Relaxed structures from a DFT study of Cd on Ir's site at the intrinsic stacking fault on (111) in Ir (Fm-3m)

They can include metastable forms and reference structures, such as a clean host or a free molecule. Learned potentials proposed many of the starting structures, and made any amorphous part.

A guest at one site (CdIr131), relaxed in r2SCAN:
132
Lattice="8.1569 -4.7094 0 0 9.4187 0 0 0 24.4309" pbc="T T T"
Ir 5.437 -3.138 2.211
Ir 1.359 -0.785 2.212
Ir 4.079 -0.785 2.212
Ir 6.796 -0.784 2.211
Ir 0 1.57 2.212
Ir 2.719 1.57 2.212
Ir 5.439 1.571 2.211
Ir 1.359 3.926 2.212
Ir 4.08 3.925 2.211
Ir 6.796 3.924 2.212
Ir 0 6.277 2.211
Ir 2.718 6.277 2.211
Ir 6.798 -3.926 4.426
Ir 2.72 -1.569 4.426
Ir 5.441 -1.572 4.436
Ir 1.359 0.785 4.434
Ir 4.078 0.784 4.426
Ir 6.797 0.785 4.429
Ir 0.001 3.14 4.426
Ir 2.718 3.14 4.426
Ir 5.435 3.138 4.436
Ir 1.359 5.498 4.436
Ir 4.078 5.494 4.429
Ir -0.001 7.85 4.426
Ir 6.787 -2.349 6.641
Ir 4.089 2.361 6.641
Ir 1.359 7.052 6.641
Ir -0.001 0 6.654
Ir 2.72 0 6.654
Ir 5.436 0.003 6.652
Ir 8.155 -0.003 6.652
Ir 1.359 2.355 6.654
Ir 6.801 2.355 6.652
Ir 2.721 4.706 6.652
Ir 5.44 4.713 6.652
Ir 4.075 7.064 6.652
Ir 8.134 -3.127 8.837
Ir 2.741 1.583 8.837
Ir 1.359 8.608 8.837
Ir 5.438 -3.137 8.866
Ir 4.065 -0.777 8.878
Ir 6.796 -0.786 8.866
Ir 5.438 1.572 8.866
Ir 1.359 3.909 8.878
Ir 4.08 3.923 8.866
Ir 6.811 3.932 8.878
Ir 0.002 6.278 8.866
Ir 2.717 6.278 8.866
Ir 5.441 -1.572 11.089
Ir 8.14 -1.525 11.088
Cd 1.359 0.785 11.106
Ir 4.126 0.777 11.088
Ir 6.797 0.785 11.084
Ir 5.435 3.138 11.089
Ir 8.127 3.102 11.088
Ir 2.736 3.184 11.088
Ir 1.359 5.498 11.089
Ir 4.078 5.494 11.084
Ir 6.75 5.487 11.088
Ir 2.749 7.812 11.088
Ir 4.066 -0.778 13.33
Ir 6.801 -0.782 13.341
Ir 5.439 1.566 13.341
Ir 8.153 1.571 13.341
Ir 1.359 3.91 13.33
Ir 4.075 3.927 13.341
Ir 6.81 3.932 13.33
Ir 2.723 6.28 13.341
Ir 5.437 6.275 13.341
Ir 8.123 -3.12 13.367
Ir 2.753 1.589 13.367
Ir 1.359 8.595 13.367
Ir 1.359 0.785 15.533
Ir 2.723 -1.571 15.559
Ir 5.437 -1.569 15.554
Ir 4.081 0.782 15.559
Ir 6.797 0.785 15.557
Ir 0.001 3.144 15.559
Ir 2.718 3.144 15.559
Ir 5.439 3.14 15.554
Ir 8.153 3.139 15.559
Ir 1.359 5.493 15.554
Ir 4.078 5.494 15.557
Ir 6.794 5.491 15.559
Ir 4.079 -2.354 17.768
Ir 6.796 -2.354 17.77
Ir 0.002 0.001 17.766
Ir 2.717 0.001 17.766
Ir 5.438 0 17.768
Ir 1.359 2.353 17.766
Ir 4.08 2.356 17.77
Ir 6.797 2.355 17.768
Ir 0.001 4.709 17.768
Ir 2.718 4.709 17.768
Ir 5.438 4.709 17.768
Ir 1.359 7.062 17.77
Ir 5.439 -3.14 19.99
Ir 1.359 -0.784 19.99
Ir 4.079 -0.785 19.989
Ir 6.798 -0.785 19.99
Ir 0.001 1.569 19.99
Ir 2.718 1.569 19.99
Ir 5.437 1.569 19.99
Ir 1.359 3.925 19.989
Ir 4.078 3.924 19.99
Ir 6.797 3.924 19.989
Ir 0 6.28 19.99
Ir 2.719 6.28 19.99
Ir 6.797 -3.925 22.207
Ir 2.72 -1.57 22.207
Ir 5.437 -1.569 22.208
Ir 1.359 0.785 22.207
Ir 4.079 0.784 22.207
Ir 6.797 0.785 22.206
Ir 0 3.14 22.207
Ir 2.719 3.14 22.207
Ir 5.439 3.14 22.208
Ir 1.359 5.493 22.208
Ir 4.078 5.494 22.206
Ir -0.001 7.849 22.207
Ir 4.078 -2.355 24.426
Ir 6.797 -2.355 24.426
Ir 0.001 0.001 24.422
Ir 2.717 0.001 24.422
Ir 5.438 0 24.426
Ir 1.359 2.353 24.422
Ir 4.078 2.355 24.426
Ir 6.797 2.355 24.426
Ir 0 4.709 24.426
Ir 2.719 4.709 24.426
Ir 5.438 4.709 24.426
Ir 1.359 7.064 24.426

A guest at one site (CdIr131), relaxed in r2SCAN:
132
Lattice="8.1569 -4.7094 0 0 9.4187 0 0 0 24.4309" pbc="T T T"
Ir 5.438 -3.14 2.211
Ir 8.156 -3.141 2.206
Ir 4.08 -0.785 2.206
Ir 6.8 -0.787 2.217
Ir 2.719 1.57 2.212
Ir 5.439 1.569 2.206
Ir 1.36 3.926 2.206
Ir 4.078 3.926 2.206
Ir 6.794 3.923 2.217
Ir 0 6.279 2.211
Ir 2.719 6.283 2.217
Ir 1.358 8.634 2.206
Ir 6.799 -3.922 4.431
Ir 5.435 -1.569 4.431
Ir 8.15 -1.566 4.417
Ir 1.359 0.785 4.426
Ir 4.079 0.785 4.426
Ir 6.796 0.787 4.431
Ir 2.719 3.14 4.426
Ir 5.445 3.144 4.417
Ir 1.358 5.492 4.431
Ir 4.08 5.492 4.431
Ir 0.003 7.849 4.431
Ir 2.719 7.841 4.417
Ir 2.719 -0.033 6.609
Ir 1.331 2.371 6.609
Ir 4.107 2.371 6.609
Ir 6.796 -2.352 6.654
Ir 0.011 0.007 6.666
Ir 5.426 0.007 6.666
Ir 8.154 0 6.654
Ir 6.799 2.357 6.654
Ir 2.719 4.696 6.666
Ir 5.441 4.709 6.654
Ir 1.361 7.061 6.654
Ir 4.077 7.061 6.654
Ir 5.438 -3.14 8.869
Ir 8.118 -3.138 8.876
Ir 4.096 -0.819 8.876
Ir 6.796 -0.784 8.877
Cd 2.719 1.57 8.866
Ir 5.476 1.572 8.876
Ir 6.799 3.925 8.877
Ir 1.339 3.957 8.876
Ir 4.099 3.957 8.876
Ir 0 6.279 8.869
Ir 2.719 6.278 8.877
Ir 1.342 8.6 8.876
Ir 6.797 -3.923 11.092
Ir 2.719 -1.557 11.082
Ir 5.437 -1.571 11.092
Ir 1.335 0.771 11.137
Ir 4.103 0.771 11.137
Ir 6.798 0.786 11.092
Ir 0.011 3.133 11.082
Ir 5.426 3.133 11.082
Ir 2.719 3.168 11.137
Ir 1.358 5.494 11.092
Ir 4.08 5.494 11.092
Ir 0.001 7.848 11.092
Ir 5.438 -3.14 13.339
Ir 8.151 -3.137 13.345
Ir 4.079 -0.791 13.345
Ir 6.797 -0.785 13.34
Ir 2.719 1.57 13.325
Ir 5.444 1.572 13.345
Ir 1.354 3.928 13.345
Ir 4.084 3.928 13.345
Ir 6.798 3.925 13.34
Ir 0 6.279 13.339
Ir 2.719 6.279 13.34
Ir 1.359 8.627 13.345
Ir 6.797 -3.924 15.552
Ir 5.437 -1.57 15.552
Ir 8.156 -1.569 15.556
Ir 1.361 0.786 15.553
Ir 4.077 0.786 15.553
Ir 6.797 0.786 15.552
Ir 2.719 3.138 15.553
Ir 5.439 3.14 15.556
Ir 1.359 5.494 15.552
Ir 4.079 5.494 15.552
Ir 0.001 7.849 15.552
Ir 2.719 7.848 15.556
Ir 4.078 -2.353 17.766
Ir 6.798 -2.355 17.766
Ir -0.001 0 17.765
Ir 2.719 0 17.766
Ir 5.438 0 17.765
Ir 1.36 2.354 17.766
Ir 4.078 2.354 17.766
Ir 6.796 2.354 17.766
Ir 0.001 4.709 17.766
Ir 2.719 4.71 17.765
Ir 5.437 4.709 17.766
Ir 1.36 7.065 17.766
Ir 5.438 -3.14 19.986
Ir 1.36 -0.786 19.987
Ir 4.078 -0.786 19.987
Ir 6.796 -0.784 19.989
Ir 0 1.57 19.987
Ir 2.719 1.57 19.989
Ir 5.438 1.57 19.987
Ir 1.359 3.925 19.987
Ir 4.079 3.925 19.987
Ir 6.798 3.925 19.989
Ir 0 6.279 19.986
Ir 2.719 6.278 19.989
Ir 6.798 -3.924 22.206
Ir 2.719 -1.57 22.206
Ir 5.438 -1.57 22.206
Ir 1.36 0.785 22.202
Ir 4.078 0.785 22.202
Ir 6.797 0.785 22.206
Ir 0 3.14 22.206
Ir 2.719 3.139 22.202
Ir 5.438 3.14 22.206
Ir 1.359 5.494 22.206
Ir 4.078 5.494 22.206
Ir 0 7.849 22.206
Ir 6.796 -2.354 24.423
Ir 0.001 0 24.422
Ir 2.719 0.001 24.423
Ir 5.437 0 24.422
Ir 8.156 0 24.423
Ir 1.36 2.354 24.423
Ir 4.078 2.354 24.423
Ir 6.798 2.356 24.423
Ir 2.719 4.709 24.422
Ir 5.439 4.71 24.423
Ir 1.36 7.063 24.423
Ir 4.078 7.063 24.423

A guest at one site (CdIr131), relaxed in r2SCAN:
132
Lattice="8.1569 -4.7094 0 0 9.4187 0 0 0 24.4309" pbc="T T T"
Ir 5.431 -3.136 2.197
Ir 1.36 -0.785 2.206
Ir 4.077 -0.781 2.211
Ir 6.795 -0.788 2.211
Ir 0 1.571 2.206
Ir 2.726 1.574 2.197
Ir 5.442 1.57 2.211
Ir 1.362 3.921 2.211
Ir 4.08 3.928 2.211
Ir 6.796 3.924 2.206
Ir 0 6.271 2.197
Ir 2.715 6.279 2.211
Ir 6.773 -3.91 4.387
Ir 2.709 -1.564 4.441
Ir 5.436 -1.571 4.43
Ir 1.384 0.799 4.387
Ir 4.079 0.787 4.43
Ir 6.799 0.783 4.43
Ir 0 3.128 4.441
Ir 2.721 3.139 4.43
Ir 5.448 3.145 4.441
Ir 1.358 5.493 4.43
Ir 4.078 5.497 4.43
Ir 0 7.82 4.387
Ir 4.078 -2.354 6.659
Ir 6.776 -2.318 6.66
Cd 0 0 6.653
Ir 2.762 0 6.66
Ir 5.438 0 6.659
Ir 6.776 2.318 6.66
Ir 1.381 2.391 6.66
Ir 4.079 2.355 6.659
Ir 0 4.709 6.659
Ir 2.719 4.709 6.659
Ir 5.395 4.71 6.66
Ir 1.38 7.027 6.66
Ir 5.448 -3.145 8.867
Ir 1.38 -0.797 8.923
Ir 4.079 -0.788 8.879
Ir 6.8 -0.782 8.879
Ir 0 1.594 8.923
Ir 2.709 1.564 8.867
Ir 5.435 1.571 8.879
Ir 1.357 3.927 8.879
Ir 4.078 3.921 8.879
Ir 6.776 3.912 8.923
Ir 0 6.29 8.867
Ir 2.722 6.28 8.879
Ir 6.793 -3.922 11.102
Ir 2.726 -1.574 11.107
Ir 5.442 -1.569 11.09
Ir 1.364 0.788 11.102
Ir 4.077 0.781 11.09
Ir 6.795 0.788 11.09
Ir 0 3.148 11.107
Ir 2.715 3.14 11.09
Ir 5.431 3.135 11.107
Ir 1.362 5.498 11.09
Ir 4.08 5.49 11.09
Ir 0 7.844 11.102
Ir 5.436 -3.138 13.341
Ir 1.362 -0.786 13.341
Ir 4.077 -0.785 13.337
Ir 6.798 -0.786 13.337
Ir 0 1.573 13.341
Ir 2.721 1.571 13.341
Ir 5.438 1.571 13.337
Ir 1.359 3.924 13.337
Ir 4.08 3.924 13.337
Ir 6.795 3.923 13.341
Ir 0 6.277 13.341
Ir 2.718 6.28 13.337
Ir 6.798 -3.925 15.55
Ir 5.44 -1.57 15.549
Ir 1.359 0.785 15.55
Ir 4.078 0.783 15.549
Ir 6.796 0.786 15.549
Ir 2.717 3.14 15.549
Ir 1.36 5.496 15.549
Ir 4.079 5.493 15.549
Ir 0 7.849 15.55
Ir 2.72 -1.57 15.552
Ir 0 3.141 15.552
Ir 5.437 3.139 15.552
Ir 4.078 -2.354 17.765
Ir 6.797 -2.355 17.763
Ir 0 0 17.763
Ir 2.719 0 17.763
Ir 5.438 0 17.761
Ir 1.36 2.355 17.763
Ir 4.079 2.355 17.765
Ir 6.798 2.354 17.763
Ir 0 4.708 17.765
Ir 2.719 4.709 17.761
Ir 5.438 4.71 17.763
Ir 1.359 7.064 17.763
Ir 5.438 -3.14 19.986
Ir 1.359 -0.785 19.982
Ir 4.079 -0.785 19.986
Ir 6.797 -0.785 19.986
Ir 0 1.569 19.982
Ir 2.719 1.57 19.986
Ir 5.438 1.569 19.986
Ir 1.36 3.925 19.986
Ir 4.078 3.925 19.986
Ir 6.798 3.925 19.982
Ir 0 6.28 19.986
Ir 2.719 6.279 19.986
Ir 6.798 -3.925 22.203
Ir 2.718 -1.569 22.202
Ir 5.436 -1.569 22.202
Ir 1.359 0.785 22.203
Ir 4.08 0.786 22.202
Ir 6.798 0.783 22.202
Ir 0 3.138 22.202
Ir 2.721 3.14 22.202
Ir 5.439 3.14 22.202
Ir 1.359 5.493 22.202
Ir 4.077 5.495 22.202
Ir 0 7.85 22.203
Ir 4.081 -2.356 24.427
Ir 6.798 -2.354 24.416
Ir 0 0 24.423
Ir 2.719 -0.001 24.416
Ir 5.438 0 24.421
Ir 1.359 2.355 24.416
Ir 4.076 2.353 24.427
Ir 6.797 2.355 24.416
Ir 0 4.712 24.427
Ir 2.719 4.709 24.421
Ir 5.438 4.708 24.416
Ir 1.36 7.064 24.416

A guest at one site (CdIr131), relaxed in r2SCAN:
132
Lattice="8.1569 -4.7094 0 0 9.4187 0 0 0 24.4309" pbc="T T T"
Ir 0.011 0.007 0.002
Ir 5.426 0.007 0.002
Ir 2.719 4.696 0.002
Ir 5.438 -3.14 2.216
Ir 8.114 -3.14 2.215
Ir 4.1 -0.822 2.215
Ir 6.798 -0.785 2.215
Cd 2.719 1.57 2.217
Ir 5.48 1.57 2.215
Ir 6.797 3.924 2.215
Ir 1.338 3.961 2.215
Ir 4.1 3.961 2.215
Ir 0 6.279 2.216
Ir 2.719 6.279 2.215
Ir 1.338 8.597 2.215
Ir 2.719 -1.557 4.428
Ir 5.441 -1.57 4.44
Ir 6.799 0.783 4.44
Ir 0.011 3.133 4.428
Ir 5.427 3.133 4.428
Ir 8.154 3.139 4.44
Ir 1.36 5.497 4.44
Ir 4.078 5.497 4.44
Ir 6.796 5.492 4.44
Ir 1.334 0.77 4.482
Ir 4.104 0.77 4.482
Ir 2.719 3.169 4.482
Ir 4.081 -2.351 6.663
Ir 6.8 -2.358 6.663
Ir 2.719 -0.001 6.667
Ir 5.445 -0.004 6.678
Ir 1.358 2.355 6.667
Ir 4.08 2.355 6.667
Ir 6.795 2.351 6.663
Ir 0.004 4.709 6.663
Ir 2.719 4.717 6.678
Ir 5.434 4.709 6.663
Ir 8.15 4.705 6.678
Ir 1.357 7.068 6.663
Ir 5.438 -3.14 8.878
Ir 1.36 -0.785 8.884
Ir 4.077 -0.785 8.884
Ir 6.795 -0.784 8.873
Ir 0 1.571 8.884
Ir 2.719 1.57 8.876
Ir 5.438 1.571 8.884
Ir 1.359 3.924 8.884
Ir 4.079 3.924 8.884
Ir 6.8 3.926 8.873
Ir 0 6.279 8.878
Ir 2.719 6.277 8.873
Ir 2.719 -1.568 11.091
Ir 5.439 -1.571 11.091
Ir 1.36 0.785 11.091
Ir 4.078 0.785 11.091
Ir 6.799 0.784 11.091
Ir 0.001 3.139 11.091
Ir 2.719 3.139 11.091
Ir 5.437 3.139 11.091
Ir 8.155 3.139 11.091
Ir 1.359 5.496 11.091
Ir 4.079 5.496 11.091
Ir 6.796 5.493 11.091
Ir 5.438 -3.14 13.332
Ir 1.358 -0.785 13.335
Ir 4.08 -0.785 13.335
Ir 6.797 -0.785 13.336
Ir -0.001 1.569 13.335
Ir 2.719 1.57 13.333
Ir 5.439 1.569 13.335
Ir 1.36 3.926 13.335
Ir 4.078 3.926 13.335
Ir 6.798 3.925 13.336
Ir 0 6.279 13.332
Ir 2.719 6.279 13.336
Ir 6.797 -3.925 15.547
Ir 2.719 -1.571 15.546
Ir 5.439 -1.57 15.547
Ir 1.361 0.786 15.543
Ir 4.077 0.786 15.543
Ir 6.798 0.784 15.547
Ir -0.001 3.14 15.546
Ir 2.719 3.138 15.543
Ir 5.439 3.14 15.546
Ir 1.36 5.495 15.547
Ir 4.078 5.495 15.547
Ir -0.001 7.849 15.547
Ir 6.797 -2.354 17.759
Ir 0.001 0.001 17.759
Ir 2.719 0 17.759
Ir 5.437 0.001 17.759
Ir 8.156 0 17.759
Ir 1.36 2.355 17.759
Ir 4.078 2.355 17.759
Ir 6.798 2.356 17.759
Ir 2.719 4.708 17.759
Ir 5.439 4.71 17.759
Ir 1.36 7.063 17.759
Ir 4.078 7.063 17.759
Ir 5.438 -3.14 19.981
Ir 1.359 -0.785 19.976
Ir 4.079 -0.785 19.976
Ir 6.8 -0.786 19.988
Ir 0 1.569 19.976
Ir 2.719 1.57 19.984
Ir 5.438 1.569 19.976
Ir 1.36 3.925 19.976
Ir 4.078 3.925 19.976
Ir 6.795 3.923 19.988
Ir 0 6.279 19.981
Ir 2.719 6.282 19.988
Ir 6.8 -3.921 22.202
Ir 5.433 -1.569 22.202
Ir 8.15 -1.566 22.188
Ir 1.359 0.784 22.198
Ir 4.079 0.784 22.198
Ir 6.795 0.789 22.202
Ir 2.719 3.14 22.198
Ir 5.445 3.144 22.188
Ir 1.357 5.49 22.202
Ir 4.08 5.49 22.202
Ir 0.005 7.849 22.202
Ir 2.719 7.84 22.188
Ir 6.796 -2.352 24.42
Ir 2.719 -0.028 24.38
Ir 8.154 0 24.42
Ir 1.335 2.369 24.38
Ir 4.103 2.369 24.38
Ir 6.798 2.357 24.42
Ir 5.441 4.709 24.42
Ir 1.361 7.062 24.42
Ir 4.077 7.062 24.42

A guest at one site (CdIr131), relaxed in r2SCAN:
132
Lattice="8.1569 -4.7094 0 0 9.4187 0 0 0 24.4309" pbc="T T T"
Ir 5.449 -3.146 2.208
Ir 4.079 -0.788 2.221
Ir 6.799 -0.783 2.221
Ir 2.708 1.563 2.208
Ir 5.435 1.571 2.221
Ir 1.357 3.926 2.221
Ir 4.078 3.922 2.221
Ir 0 6.292 2.208
Ir 2.722 6.28 2.221
Ir 1.383 -0.798 2.263
Ir 0 1.597 2.263
Ir 6.774 3.911 2.263
Ir 6.796 -3.924 4.444
Ir 5.442 -1.57 4.439
Ir 1.361 0.786 4.444
Ir 4.076 0.781 4.439
Ir 6.796 0.789 4.439
Ir 2.715 3.139 4.439
Ir 1.361 5.498 4.439
Ir 4.081 5.491 4.439
Ir 0 7.847 4.444
Ir 2.727 -1.575 4.453
Ir 0 3.149 4.453
Ir 5.43 3.135 4.453
Ir 4.075 -2.353 6.657
Ir 6.797 -2.355 6.669
Ir 0 0 6.662
Ir 2.719 0 6.669
Ir 5.438 0 6.664
Ir 1.36 2.355 6.669
Ir 4.082 2.357 6.657
Ir 6.798 2.354 6.669
Ir 0 4.706 6.657
Ir 2.719 4.709 6.664
Ir 5.438 4.71 6.669
Ir 1.359 7.064 6.669
Ir 5.438 -3.139 8.877
Ir 1.359 -0.785 8.877
Ir 4.08 -0.786 8.877
Ir 6.798 -0.783 8.877
Ir 0 1.569 8.877
Ir 2.719 1.57 8.877
Ir 5.436 1.569 8.877
Ir 1.359 3.926 8.877
Ir 4.077 3.923 8.877
Ir 6.798 3.925 8.877
Ir 0 6.279 8.877
Ir 2.721 6.279 8.877
Ir 6.798 -3.925 11.091
Ir 2.718 -1.569 11.088
Ir 5.438 -1.569 11.088
Ir 1.359 0.784 11.091
Ir 4.079 0.784 11.088
Ir 6.797 0.785 11.088
Ir 0 3.139 11.088
Ir 2.719 3.14 11.088
Ir 5.439 3.14 11.088
Ir 1.36 5.494 11.088
Ir 4.078 5.494 11.088
Ir 0 7.85 11.091
Ir 5.439 -3.14 13.333
Ir 1.359 -0.784 13.33
Ir 4.079 -0.784 13.333
Ir 6.797 -0.785 13.333
Ir 0 1.569 13.33
Ir 2.718 1.569 13.333
Ir 5.438 1.569 13.333
Ir 1.36 3.924 13.333
Ir 4.078 3.925 13.333
Ir 6.798 3.925 13.33
Ir 0 6.28 13.333
Ir 2.719 6.279 13.333
Ir 6.798 -3.925 15.544
Ir 2.719 -1.57 15.544
Ir 5.436 -1.569 15.544
Ir 1.359 0.785 15.544
Ir 4.08 0.786 15.544
Ir 6.798 0.783 15.544
Ir 0 3.14 15.544
Ir 2.721 3.14 15.544
Ir 5.438 3.139 15.544
Ir 1.359 5.492 15.544
Ir 4.077 5.496 15.544
Ir 0 7.849 15.544
Ir 4.082 -2.357 17.764
Ir 6.798 -2.354 17.752
Ir 0 0 17.76
Ir 2.719 0 17.752
Ir 5.438 0 17.757
Ir 1.359 2.355 17.752
Ir 4.075 2.353 17.764
Ir 6.797 2.355 17.752
Ir 0 4.713 17.764
Ir 2.719 4.709 17.757
Ir 5.438 4.709 17.752
Ir 1.36 7.064 17.752
Ir 5.43 -3.135 19.968
Ir 1.361 -0.786 19.978
Ir 4.076 -0.781 19.982
Ir 6.796 -0.789 19.982
Ir 0 1.571 19.978
Ir 2.727 1.575 19.968
Ir 5.442 1.57 19.982
Ir 1.361 3.921 19.982
Ir 4.081 3.928 19.982
Ir 6.796 3.924 19.978
Ir 0 6.27 19.968
Ir 2.715 6.279 19.982
Ir 6.774 -3.911 22.159
Ir 2.708 -1.563 22.213
Ir 5.435 -1.571 22.201
Ir 1.383 0.798 22.159
Ir 4.079 0.788 22.201
Ir 6.799 0.783 22.201
Ir 0 3.126 22.213
Ir 2.722 3.139 22.201
Ir 5.449 3.146 22.213
Ir 1.357 5.492 22.201
Ir 4.078 5.497 22.201
Ir 0 7.822 22.159
Ir 4.078 -2.355 24.426
Ir 6.776 -2.318 24.426
Cd 0 0 24.426
Ir 2.762 0 24.426
Ir 5.438 0 24.426
Ir 6.776 2.318 24.426
Ir 1.381 2.392 24.426
Ir 4.078 2.355 24.426
Ir 0 4.709 24.426
Ir 2.719 4.709 24.426
Ir 5.395 4.709 24.426
Ir 1.381 7.027 24.426
